Relaxed point defects in ZrUN2 (R-3m)

Each is one defect in a periodic cell, named by the atoms that it adds and removes. Nearby atoms may have rearranged, and its site needn't be the most stable one. Unless it was free, the lattice is the bulk crystal's, which may come from another functional.

One N vacancy (N31U16Zr16, net moment 0.7 μB), relaxed in PBEsol:
63
Lattice="-6.5349 3.7599 5.5307 0 11.2852 -0.0037 -13.0698 -22.5705 0.0074" pbc="T T T"
Zr -11.434 -19.745 0.006
Zr -13.07 -16.936 0.015
Zr -11.443 -14.109 0.01
Zr -8.171 -8.47 0.017
Zr -6.535 -5.698 0.043
Zr -9.784 -5.63 0.009
Zr -3.286 -5.63 0.009
Zr -6.535 -0.03 0.002
Zr -4.899 2.815 0.014
Zr -1.636 2.825 -0.001
Zr -1.627 8.462 0.002
Zr -8.226 -2.788 0.062
Zr -4.844 -2.788 0.062
N -13.07 -18.841 1.316
N -11.441 -15.992 1.315
N -13.07 -13.153 1.298
N -9.837 -13.146 1.312
N -11.449 -10.351 1.279
N -8.17 -10.348 1.31
N -9.807 -7.527 1.313
N -6.535 -7.53 1.307
N -8.164 -4.694 1.308
N -4.906 -4.694 1.308
N -6.535 -1.884 1.315
N -3.233 -1.861 1.308
N -4.9 0.937 1.306
N -1.621 0.935 1.275
N -3.263 3.758 1.309
N -1.629 6.579 1.307
U -14.683 -12.203 2.742
U -11.456 -12.203 2.742
U -13.07 -9.445 2.745
U -16.315 -15.045 2.793
U -16.315 -9.425 2.785
U -14.695 -6.596 2.777
U -11.444 -6.596 2.777
U -8.178 -6.578 2.775
U -13.07 -3.758 2.786
U -9.825 -3.759 2.789
U -6.535 -3.762 2.756
U -8.185 -0.927 2.788
U -9.824 1.86 2.781
U -6.535 1.868 2.761
U -4.892 4.707 2.771
U -4.885 10.358 2.785
N -17.962 -14.102 4.24
N -17.964 -8.472 4.225
N -13.07 -5.653 4.246
N -16.335 -5.642 4.238
N -11.436 2.814 4.248
N -8.176 2.814 4.222
N -9.805 5.643 4.234
N -6.535 5.646 4.225
N -8.177 8.468 4.232
N -6.535 11.273 4.238
N -16.339 -11.284 4.264
N -14.703 -8.471 4.251
N -14.701 -2.825 4.252
N -11.438 -2.825 4.252
N -9.801 0.001 4.26
Zr -16.335 -7.521 5.53
Zr -9.805 3.765 5.527
Zr -6.535 3.758 5.502
